Relaxed structures from a DFT study of HBr adsorbed on hydroxylated monoclinic ZrO2(-111), with 4.5 bridging OH per nm²

They can include metastable forms and reference structures, such as a clean host or a free molecule. Learned potentials proposed many of the starting structures, and made any amorphous part.

A slab (BrH13O78Zr36), relaxed in r2SCAN+rVV10 with the first 45 atoms held:
128
Lattice="11.9703 0 0 -4.9808 11.1149 0 0 0 27" pbc="T T F"
H 0.136 2.003 5.001
H 6.455 5.707 5.001
H 0.808 9.414 5
H 7.439 2.711 5.131
H 1.79 6.416 5.131
H -3.862 10.115 5.135
O -0.314 2.757 5.399
O 6.005 6.461 5.4
O 0.357 10.167 5.4
O 7.946 3.331 5.665
O 2.297 7.037 5.664
O -3.355 10.739 5.665
O 10.665 0.424 6.316
O 5.014 4.129 6.315
O -0.636 7.834 6.316
O 4.149 0.677 6.63
O 8.146 0.699 6.563
Zr 9.684 2.355 6.648
O -1.501 4.382 6.631
O 2.496 4.404 6.561
Zr 4.033 6.059 6.648
O -3.155 8.109 6.562
O 4.819 8.087 6.63
Zr -1.617 9.764 6.647
Zr 3.741 2.632 7.046
Zr -1.91 6.337 7.046
Zr 4.411 10.042 7.046
Zr 6.226 0.108 7.101
Zr 0.575 3.813 7.1
Zr 6.894 7.518 7.101
O 1.75 2.014 7.175
O 8.07 5.719 7.178
O 2.42 9.424 7.178
Zr 0.501 0.4 7.405
Zr 6.821 4.106 7.405
Zr 1.17 7.811 7.405
O 5.89 2.14 7.743
O 0.24 5.845 7.743
O 6.559 9.55 7.743
O -0.659 2.231 8.026
O 5.661 5.936 8.027
O 0.011 9.641 8.027
O 8.57 3.07 8.241
O 2.919 6.775 8.241
O -2.731 10.48 8.24
O 3.798 3.011 8.989
O -1.852 6.72 8.987
O 4.466 10.425 8.991
O 6.69 0.197 9.322
O 1.036 3.9 9.316
O 7.352 7.608 9.317
O 0.241 0.316 9.546
O 6.561 4.018 9.546
O 0.911 7.725 9.546
Zr 5.564 2.029 9.845
Zr -0.088 5.735 9.844
Zr 6.226 9.444 9.851
O 4.247 0.464 10.009
O -1.405 4.17 10.005
O 4.913 7.873 10.011
Zr -0.282 2.34 10.168
Zr 6.036 6.046 10.166
Zr 0.388 9.752 10.171
Zr 8.62 3.559 10.259
Zr 2.967 7.26 10.262
Zr -2.681 10.966 10.261
O 9.743 1.728 10.422
O 4.091 5.429 10.418
O -1.557 9.136 10.42
Zr 8.432 0.156 10.597
Zr 2.774 3.863 10.585
Zr -2.877 7.571 10.581
O 1.78 1.874 10.883
O 8.094 5.584 10.878
O 2.446 9.284 10.889
O 7.306 1.995 11.118
O 1.649 5.696 11.111
O -3.997 9.405 11.108
O 4.543 2.881 11.442
O -1.113 6.584 11.44
O 5.205 10.284 11.455
O -0.212 2.856 12.187
O 6.093 6.539 12.193
O 0.441 10.247 12.198
O 8.991 3.68 12.391
O 3.34 7.356 12.393
O -2.301 11.073 12.394
O 8.091 0.046 12.707
O 2.448 3.753 12.691
O -3.205 7.462 12.686
Zr 1.527 1.779 13.021
Zr 7.845 5.491 13.019
Zr 2.196 9.188 13.025
O 0.266 0.178 13.227
Zr 7.768 2.091 13.321
O 6.592 3.886 13.269
Zr 2.114 5.787 13.327
O 0.936 7.587 13.258
Zr -3.541 9.497 13.322
Zr 4.602 3.257 13.381
Zr -1.052 6.971 13.377
Zr 5.269 10.675 13.411
O 9.845 1.542 13.734
Zr -1.348 3.558 13.768
O 4.19 5.218 13.799
Zr 4.967 7.239 13.779
O -1.464 8.929 13.802
Zr -0.682 10.95 13.787
O 5.844 1.494 13.869
O 0.19 5.199 13.867
O 6.519 8.893 13.868
O 3.322 1.762 14.119
O -2.33 5.477 14.118
O 3.992 9.153 14.11
O 0.374 2.555 14.765
O 6.713 6.273 14.767
O 1.063 9.974 14.767
O 8.675 3.126 15.035
O 2.991 6.836 15.035
O -2.675 10.548 15.029
H 0.886 3.171 15.299
H 7.231 6.926 15.251
H 1.575 10.613 15.274
H 1.838 0.175 15.43
H 8.225 3.875 15.443
H 2.531 7.59 15.421
Br 10.642 0.108 16.449
H 5.702 9.891 16.951

A slab (BrH13O78Zr36), relaxed in r2SCAN+rVV10 with the first 45 atoms held:
128
Lattice="11.9703 0 0 -4.9808 11.1149 0 0 0 27" pbc="T T F"
H 0.136 2.003 5.001
H 6.455 5.707 5.001
H 0.808 9.414 5
H 7.439 2.711 5.131
H 1.79 6.416 5.131
H -3.862 10.115 5.135
O -0.314 2.757 5.399
O 6.005 6.461 5.4
O 0.357 10.167 5.4
O 7.946 3.331 5.665
O 2.297 7.037 5.664
O -3.355 10.739 5.665
O 10.665 0.424 6.316
O 5.014 4.129 6.315
O -0.636 7.834 6.316
O 4.149 0.677 6.63
O 8.146 0.699 6.563
Zr 9.684 2.355 6.648
O -1.501 4.382 6.631
O 2.496 4.404 6.561
Zr 4.033 6.059 6.648
O -3.155 8.109 6.562
O 4.819 8.087 6.63
Zr -1.617 9.764 6.647
Zr 3.741 2.632 7.046
Zr -1.91 6.337 7.046
Zr 4.411 10.042 7.046
Zr 6.226 0.108 7.101
Zr 0.575 3.813 7.1
Zr 6.894 7.518 7.101
O 1.75 2.014 7.175
O 8.07 5.719 7.178
O 2.42 9.424 7.178
Zr 0.501 0.4 7.405
Zr 6.821 4.106 7.405
Zr 1.17 7.811 7.405
O 5.89 2.14 7.743
O 0.24 5.845 7.743
O 6.559 9.55 7.743
O -0.659 2.231 8.026
O 5.661 5.936 8.027
O 0.011 9.641 8.027
O 8.57 3.07 8.241
O 2.919 6.775 8.241
O -2.731 10.48 8.24
O 3.796 3.015 8.991
O -1.852 6.716 8.989
O 4.468 10.425 8.987
O 6.683 0.198 9.317
O 1.039 3.901 9.322
O 7.356 7.605 9.316
O 0.242 0.315 9.546
O 6.561 4.021 9.546
O 0.911 7.723 9.546
Zr -0.086 5.734 9.844
Zr 6.231 9.44 9.844
Zr 5.556 2.034 9.851
O 4.244 0.463 10.011
O -1.403 4.169 10.009
O 4.915 7.875 10.006
Zr -0.281 2.342 10.171
Zr 6.038 6.045 10.169
Zr 0.386 9.751 10.165
Zr 8.62 3.557 10.261
Zr 2.97 7.263 10.259
Zr -2.683 10.965 10.261
O 9.744 1.726 10.42
O 4.093 5.433 10.422
O -1.56 9.134 10.418
Zr 8.424 0.161 10.581
Zr 2.782 3.861 10.597
Zr -2.876 7.568 10.585
O 1.776 1.874 10.888
O 8.1 5.579 10.883
O 2.444 9.289 10.878
O 7.304 1.995 11.108
O 1.655 5.7 11.117
O -4 9.402 11.111
O -1.107 6.586 11.442
O 5.208 10.289 11.441
O 4.536 2.874 11.454
O -0.228 2.837 12.197
O 6.108 6.56 12.187
O 0.443 10.243 12.192
O 9 3.663 12.394
O 3.34 7.385 12.39
O -2.31 11.062 12.393
O 8.096 0.052 12.686
O 2.441 3.751 12.706
O -3.202 7.458 12.691
Zr 1.527 1.778 13.024
Zr 7.847 5.484 13.021
Zr 2.195 9.195 13.019
O 6.586 3.884 13.226
O 0.267 0.177 13.258
Zr 7.761 2.086 13.321
Zr 2.118 5.796 13.321
O 0.941 7.59 13.269
Zr -3.536 9.492 13.327
Zr 4.6 3.265 13.41
Zr -1.048 6.963 13.38
Zr 5.269 10.676 13.377
O 4.195 5.247 13.735
O 9.837 1.519 13.801
Zr -1.351 3.541 13.787
Zr 4.972 7.263 13.769
O -1.46 8.923 13.799
Zr -0.683 10.944 13.779
O 5.849 1.482 13.866
O 0.193 5.198 13.869
O 6.511 8.904 13.867
O 3.324 1.744 14.111
O -2.328 5.467 14.119
O 3.99 9.181 14.118
O 0.393 2.564 14.767
O 6.693 6.259 14.766
O 1.063 9.978 14.767
O 8.626 3.137 15.029
O 3.024 6.832 15.034
O -2.658 10.542 15.034
H 1.582 10.63 15.25
H 0.905 3.203 15.274
H 7.205 6.876 15.3
H 1.863 0.181 15.421
H 8.158 3.878 15.431
H 2.574 7.581 15.442
Br 5.032 3.809 16.448
H 5.053 2.477 16.948

A slab (BrH13O78Zr36), relaxed in r2SCAN+rVV10 with the first 45 atoms held:
128
Lattice="11.9703 0 0 -4.9808 11.1149 0 0 0 27" pbc="T T F"
H 0.136 2.003 5.001
H 6.455 5.707 5.001
H 0.808 9.414 5
H 7.439 2.711 5.131
H 1.79 6.416 5.131
H -3.862 10.115 5.135
O -0.314 2.757 5.399
O 6.005 6.461 5.4
O 0.357 10.167 5.4
O 7.946 3.331 5.665
O 2.297 7.037 5.664
O -3.355 10.739 5.665
O 10.665 0.424 6.316
O 5.014 4.129 6.315
O -0.636 7.834 6.316
O 4.149 0.677 6.63
O 8.146 0.699 6.563
Zr 9.684 2.355 6.648
O -1.501 4.382 6.631
O 2.496 4.404 6.561
Zr 4.033 6.059 6.648
O -3.155 8.109 6.562
O 4.819 8.087 6.63
Zr -1.617 9.764 6.647
Zr 3.741 2.632 7.046
Zr -1.91 6.337 7.046
Zr 4.411 10.042 7.046
Zr 6.226 0.108 7.101
Zr 0.575 3.813 7.1
Zr 6.894 7.518 7.101
O 1.75 2.014 7.175
O 8.07 5.719 7.178
O 2.42 9.424 7.178
Zr 0.501 0.4 7.405
Zr 6.821 4.106 7.405
Zr 1.17 7.811 7.405
O 5.89 2.14 7.743
O 0.24 5.845 7.743
O 6.559 9.55 7.743
O -0.659 2.231 8.026
O 5.661 5.936 8.027
O 0.011 9.641 8.027
O 8.57 3.07 8.241
O 2.919 6.775 8.241
O -2.731 10.48 8.24
O 3.793 3.017 8.998
O -1.85 6.713 8.987
O 4.467 10.417 8.986
O 6.676 0.203 9.319
O 1.047 3.901 9.33
O 7.354 7.602 9.317
O 0.244 0.314 9.548
O 6.561 4.025 9.545
O 0.907 7.718 9.544
Zr -0.082 5.728 9.845
Zr 6.233 9.439 9.845
Zr 5.541 2.048 9.873
O 4.239 0.466 10.021
O -1.397 4.164 10.007
O 4.917 7.873 10.02
Zr -0.272 2.344 10.174
Zr 8.627 3.539 10.241
Zr 6.032 6.045 10.175
Zr 2.961 7.266 10.247
Zr 0.385 9.756 10.16
Zr -2.685 10.964 10.267
O 9.75 1.719 10.406
O 4.091 5.445 10.418
O -1.563 9.133 10.409
Zr 8.419 0.16 10.574
Zr 2.802 3.853 10.629
Zr -2.869 7.574 10.578
O 1.778 1.871 10.899
O 8.116 5.568 10.859
O 2.431 9.296 10.864
O 7.311 2.001 11.097
O 1.661 5.699 11.127
O -4.004 9.394 11.115
O -1.114 6.577 11.442
O 5.204 10.279 11.441
O 4.543 2.896 11.484
O -0.23 2.826 12.203
O 6.14 6.538 12.218
O 0.422 10.223 12.191
O 9.01 3.661 12.377
O 3.32 7.424 12.371
O -2.326 11.048 12.397
O 8.084 0.049 12.667
O 2.425 3.74 12.738
O -3.212 7.435 12.688
Zr 7.895 5.438 12.943
Zr 1.52 1.764 13.035
Zr 2.156 9.216 13.013
O 6.598 3.902 13.231
O 0.259 0.145 13.278
Zr 7.738 2.077 13.313
Zr 2.09 5.79 13.317
O 0.925 7.583 13.255
Zr -3.545 9.473 13.336
Zr -1.06 6.956 13.382
Zr 5.259 10.674 13.375
Zr 4.593 3.28 13.508
O 4.18 5.295 13.646
Zr 4.888 7.304 13.706
O 5.833 1.455 13.768
O 9.839 1.508 13.751
Zr -1.353 3.525 13.797
O -1.478 8.91 13.786
Zr -0.697 10.955 13.786
O 0.173 5.191 13.873
O 6.492 8.839 13.873
O 3.306 1.728 14.11
O -2.351 5.452 14.125
O 3.958 9.203 14.116
O 0.373 2.542 14.77
O 1.037 9.976 14.761
O 8.641 3.08 15.012
O 6.586 6.162 14.957
O 3.021 6.846 15.002
O -2.662 10.521 15.034
H 0.891 3.122 15.339
H 1.536 10.572 15.33
H 1.871 0.152 15.45
H 6.171 5.343 15.439
H 2.574 7.579 15.44
H 8.117 3.717 15.512
H 7.059 6.682 15.621
Br 5.29 3.722 16.254

A slab (BrH13O78Zr36), relaxed in r2SCAN+rVV10 with the first 45 atoms held:
128
Lattice="11.9703 0 0 -4.9808 11.1149 0 0 0 27" pbc="T T F"
H 0.136 2.003 5.001
H 6.455 5.707 5.001
H 0.808 9.414 5
H 7.439 2.711 5.131
H 1.79 6.416 5.131
H -3.862 10.115 5.135
O -0.314 2.757 5.399
O 6.005 6.461 5.4
O 0.357 10.167 5.4
O 7.946 3.331 5.665
O 2.297 7.037 5.664
O -3.355 10.739 5.665
O 10.665 0.424 6.316
O 5.014 4.129 6.315
O -0.636 7.834 6.316
O 4.149 0.677 6.63
O 8.146 0.699 6.563
Zr 9.684 2.355 6.648
O -1.501 4.382 6.631
O 2.496 4.404 6.561
Zr 4.033 6.059 6.648
O -3.155 8.109 6.562
O 4.819 8.087 6.63
Zr -1.617 9.764 6.647
Zr 3.741 2.632 7.046
Zr -1.91 6.337 7.046
Zr 4.411 10.042 7.046
Zr 6.226 0.108 7.101
Zr 0.575 3.813 7.1
Zr 6.894 7.518 7.101
O 1.75 2.014 7.175
O 8.07 5.719 7.178
O 2.42 9.424 7.178
Zr 0.501 0.4 7.405
Zr 6.821 4.106 7.405
Zr 1.17 7.811 7.405
O 5.89 2.14 7.743
O 0.24 5.845 7.743
O 6.559 9.55 7.743
O -0.659 2.231 8.026
O 5.661 5.936 8.027
O 0.011 9.641 8.027
O 8.57 3.07 8.241
O 2.919 6.775 8.241
O -2.731 10.48 8.24
O 3.8 3.022 8.982
O -1.86 6.72 8.999
O 4.474 10.426 8.988
O 6.691 0.199 9.314
O 1.025 3.906 9.314
O 7.364 7.607 9.326
O 0.241 0.305 9.546
O 6.561 4.02 9.542
O 0.908 7.726 9.55
Zr 5.562 2.032 9.844
Zr 6.242 9.432 9.845
Zr -0.11 5.747 9.872
O 4.245 0.467 9.989
O -1.409 4.162 10.013
O 4.916 7.875 10.006
Zr -0.278 2.335 10.146
Zr 6.031 6.05 10.153
Zr 0.393 9.753 10.168
Zr 8.62 3.555 10.267
Zr 2.965 7.262 10.262
Zr -2.674 10.965 10.255
O 9.744 1.729 10.428
O 4.09 5.432 10.415
O -1.551 9.136 10.416
Zr 8.429 0.158 10.582
Zr 2.768 3.867 10.57
Zr -2.847 7.554 10.627
O 1.772 1.884 10.855
O 8.07 5.582 10.889
O 2.46 9.286 10.875
O 7.307 2.001 11.105
O 1.65 5.699 11.106
O -3.983 9.387 11.132
O 4.525 2.874 11.434
O 5.217 10.284 11.438
O -1.144 6.551 11.489
O -0.219 2.808 12.184
O 6.066 6.528 12.201
O 0.491 10.304 12.166
O 2.671 0.011 12.37
O 9.001 3.701 12.425
O 3.337 7.369 12.395
O 8.115 0.052 12.69
O 2.435 3.75 12.676
O -3.211 7.416 12.77
Zr 1.548 1.769 13.007
Zr 7.753 5.497 13
Zr 2.2 9.202 13.018
O 6.558 3.883 13.225
O 0.918 7.594 13.19
O 0.278 0.169 13.262
Zr 7.745 2.077 13.33
Zr 2.073 5.781 13.316
Zr -3.531 9.502 13.317
Zr 4.573 3.273 13.371
Zr 5.282 10.65 13.375
Zr -1.025 7.046 13.491
O -1.433 9.013 13.549
O 5.828 1.51 13.839
O 9.869 1.51 13.782
Zr -1.313 3.448 13.754
O 0.151 5.166 13.799
O 4.161 5.227 13.799
Zr 4.928 7.248 13.804
O 6.499 8.895 13.849
Zr -0.666 10.987 13.756
O 3.318 1.778 14.127
O 3.983 9.173 14.124
O 9.547 5.358 14.258
O 1.042 9.965 14.721
O 0.412 2.53 14.757
O 6.681 6.273 14.767
O 2.928 6.842 15.009
O -2.584 10.517 14.991
O 8.526 3.008 15.069
H -2.329 5.692 15.184
H 0.906 3.136 15.32
H 7.192 6.902 15.291
H 1.515 10.427 15.419
H 1.96 0.118 15.466
H 8.014 3.704 15.495
H 2.429 7.537 15.456
Br -1.23 7.225 16.258

A slab (BrH13O78Zr36), relaxed in r2SCAN+rVV10 with the first 45 atoms held:
128
Lattice="11.9703 0 0 -4.9808 11.1149 0 0 0 27" pbc="T T F"
H 0.136 2.003 5.001
H 6.455 5.707 5.001
H 0.808 9.414 5
H 7.439 2.711 5.131
H 1.79 6.416 5.131
H -3.862 10.115 5.135
O -0.314 2.757 5.399
O 6.005 6.461 5.4
O 0.357 10.167 5.4
O 7.946 3.331 5.665
O 2.297 7.037 5.664
O -3.355 10.739 5.665
O 10.665 0.424 6.316
O 5.014 4.129 6.315
O -0.636 7.834 6.316
O 4.149 0.677 6.63
O 8.146 0.699 6.563
Zr 9.684 2.355 6.648
O -1.501 4.382 6.631
O 2.496 4.404 6.561
Zr 4.033 6.059 6.648
O -3.155 8.109 6.562
O 4.819 8.087 6.63
Zr -1.617 9.764 6.647
Zr 3.741 2.632 7.046
Zr -1.91 6.337 7.046
Zr 4.411 10.042 7.046
Zr 6.226 0.108 7.101
Zr 0.575 3.813 7.1
Zr 6.894 7.518 7.101
O 1.75 2.014 7.175
O 8.07 5.719 7.178
O 2.42 9.424 7.178
Zr 0.501 0.4 7.405
Zr 6.821 4.106 7.405
Zr 1.17 7.811 7.405
O 5.89 2.14 7.743
O 0.24 5.845 7.743
O 6.559 9.55 7.743
O -0.659 2.231 8.026
O 5.661 5.936 8.027
O 0.011 9.641 8.027
O 8.57 3.07 8.241
O 2.919 6.775 8.241
O -2.731 10.48 8.24
O 3.794 2.997 8.998
O -1.841 6.729 8.984
O 4.459 10.424 8.992
O 6.689 0.199 9.321
O 1.042 3.893 9.322
O 7.344 7.608 9.311
O 0.248 0.321 9.545
O 6.561 4.016 9.548
O 0.911 7.718 9.542
Zr 5.566 2.029 9.849
Zr -0.086 5.73 9.858
Zr 6.201 9.456 9.866
O 4.247 0.463 10.024
O -1.405 4.182 10.001
O 4.911 7.871 10.04
Zr 0.406 9.74 10.124
Zr -0.278 2.34 10.173
Zr 6.038 6.043 10.165
Zr 8.621 3.568 10.255
Zr 2.968 7.242 10.261
Zr -2.679 10.968 10.268
O 9.741 1.749 10.404
O 4.083 5.414 10.403
O -1.547 9.142 10.436
Zr 8.457 0.161 10.62
Zr 2.774 3.847 10.606
Zr -2.874 7.566 10.553
O 1.781 1.856 10.914
O 8.099 5.602 10.868
O 2.457 9.273 10.874
O 7.312 1.998 11.123
O 1.645 5.682 11.122
O -4.002 9.401 11.086
O 4.546 2.873 11.468
O -1.105 6.61 11.457
O 5.221 10.349 11.463
O 0.468 10.255 12.142
O -0.2 2.874 12.174
O 6.076 6.464 12.188
O 8.97 3.721 12.381
O 3.31 7.329 12.392
O -2.352 11.032 12.448
O 8.068 0.028 12.725
O 2.442 3.732 12.725
O -3.174 7.48 12.667
Zr 7.819 5.491 13.027
Zr 2.225 9.162 13.013
Zr 1.491 1.782 13.069
Zr 7.79 2.109 13.307
O 6.582 3.883 13.324
Zr 2.085 5.778 13.345
O 0.893 7.62 13.275
Zr -3.622 9.441 13.261
O 0.291 0.145 13.389
Zr 4.582 3.247 13.413
Zr -1.083 7.023 13.399
Zr 5.229 10.679 13.503
O 9.828 1.581 13.607
O 6.402 8.831 13.586
Zr -0.559 10.978 13.659
O 5.846 1.485 13.833
Zr -1.352 3.593 13.761
O 0.137 5.239 13.797
O 4.177 5.2 13.8
Zr 4.952 7.234 13.775
O -1.585 9.089 14.025
O 3.315 1.668 14.138
O -2.348 5.53 14.123
O 3.952 9.125 14.111
O 0.3 2.574 14.747
O 1.073 9.978 14.734
O 6.72 6.336 14.755
O 8.727 3.139 15.009
O 2.963 6.821 15.024
H -0.003 1.844 15.318
H 7.234 6.982 15.257
H 1.607 10.57 15.274
H 2.527 7.57 15.444
H 8.293 3.868 15.466
O -3.796 9.221 15.534
H 7.393 9.714 15.924
H -3.012 9.394 16.065
Br 5.715 10.964 16.291

A slab (BrH13O78Zr36), relaxed in r2SCAN+rVV10 with the first 45 atoms held:
128
Lattice="11.9703 0 0 -4.9808 11.1149 0 0 0 27" pbc="T T F"
H 0.136 2.003 5.001
H 6.455 5.707 5.001
H 0.808 9.414 5
H 7.439 2.711 5.131
H 1.79 6.416 5.131
H -3.862 10.115 5.135
O -0.314 2.757 5.399
O 6.005 6.461 5.4
O 0.357 10.167 5.4
O 7.946 3.331 5.665
O 2.297 7.037 5.664
O -3.355 10.739 5.665
O 10.665 0.424 6.316
O 5.014 4.129 6.315
O -0.636 7.834 6.316
O 4.149 0.677 6.63
O 8.146 0.699 6.563
Zr 9.684 2.355 6.648
O -1.501 4.382 6.631
O 2.496 4.404 6.561
Zr 4.033 6.059 6.648
O -3.155 8.109 6.562
O 4.819 8.087 6.63
Zr -1.617 9.764 6.647
Zr 3.741 2.632 7.046
Zr -1.91 6.337 7.046
Zr 4.411 10.042 7.046
Zr 6.226 0.108 7.101
Zr 0.575 3.813 7.1
Zr 6.894 7.518 7.101
O 1.75 2.014 7.175
O 8.07 5.719 7.178
O 2.42 9.424 7.178
Zr 0.501 0.4 7.405
Zr 6.821 4.106 7.405
Zr 1.17 7.811 7.405
O 5.89 2.14 7.743
O 0.24 5.845 7.743
O 6.559 9.55 7.743
O -0.659 2.231 8.026
O 5.661 5.936 8.027
O 0.011 9.641 8.027
O 8.57 3.07 8.241
O 2.919 6.775 8.241
O -2.731 10.48 8.24
O 3.795 3.011 8.982
O -1.862 6.698 8.995
O 4.473 10.427 8.988
O 6.684 0.192 9.313
O 1.026 3.904 9.311
O 7.355 7.596 9.328
O 0.24 0.311 9.543
O 6.569 4.023 9.543
O 0.908 7.721 9.545
Zr 5.557 2.033 9.842
Zr -0.093 5.736 9.847
Zr 6.229 9.441 9.856
O 4.252 0.465 10.035
O 4.919 7.879 10.022
O -1.405 4.164 10.051
Zr -0.269 2.33 10.156
Zr 6.037 6.04 10.175
Zr 0.388 9.742 10.169
Zr 8.621 3.547 10.279
Zr 2.968 7.267 10.259
Zr -2.679 10.959 10.255
O 9.75 1.728 10.439
O 4.085 5.446 10.399
O -1.569 9.125 10.398
Zr 8.427 0.154 10.572
Zr 2.776 3.875 10.576
Zr -2.879 7.561 10.598
O 1.799 1.872 10.854
O 8.094 5.554 10.92
O 2.454 9.289 10.879
O 7.303 1.995 11.096
O 1.649 5.703 11.112
O -4.001 9.401 11.114
O 4.56 2.959 11.413
O -1.111 6.592 11.452
O 5.211 10.307 11.455
O -0.186 2.818 12.177
O 6.079 6.508 12.207
O 0.419 10.145 12.188
O 3.327 7.369 12.393
O -2.307 11.065 12.387
O 8.946 3.631 12.502
O 8.104 0.05 12.674
O 2.449 3.745 12.673
O -3.226 7.45 12.698
Zr 1.564 1.761 13.009
Zr 2.173 9.183 13.032
Zr 7.816 5.475 13.063
O 0.243 0.189 13.215
Zr 7.698 2.014 13.322
Zr 2.135 5.793 13.323
O 0.933 7.574 13.311
Zr -3.564 9.497 13.324
Zr 4.581 3.249 13.369
O 6.604 3.844 13.447
Zr -1.069 6.971 13.392
Zr 5.246 10.723 13.4
O 5.72 1.414 13.517
Zr -1.233 3.574 13.744
O 0.188 5.189 13.829
O 4.178 5.232 13.77
Zr 4.957 7.269 13.795
O -1.487 8.912 13.803
Zr -0.686 10.947 13.774
O 9.762 1.611 13.911
O 6.485 8.938 13.863
O 3.317 1.774 14.144
O -2.35 5.455 14.144
O 3.989 9.194 14.099
O 0.465 2.521 14.698
O 1.068 10.03 14.742
O 6.691 6.327 14.77
O 3.032 6.861 15.029
O -2.688 10.558 15.009
H 7.191 6.941 15.316
H 1.577 10.656 15.284
H 1.847 0.191 15.422
H 0.884 2.986 15.425
H 2.585 7.608 15.443
O 10.134 3.546 15.973
Br 7.5 1.74 16.084
H 9.614 4.353 16.096
H 9.511 2.807 16.166
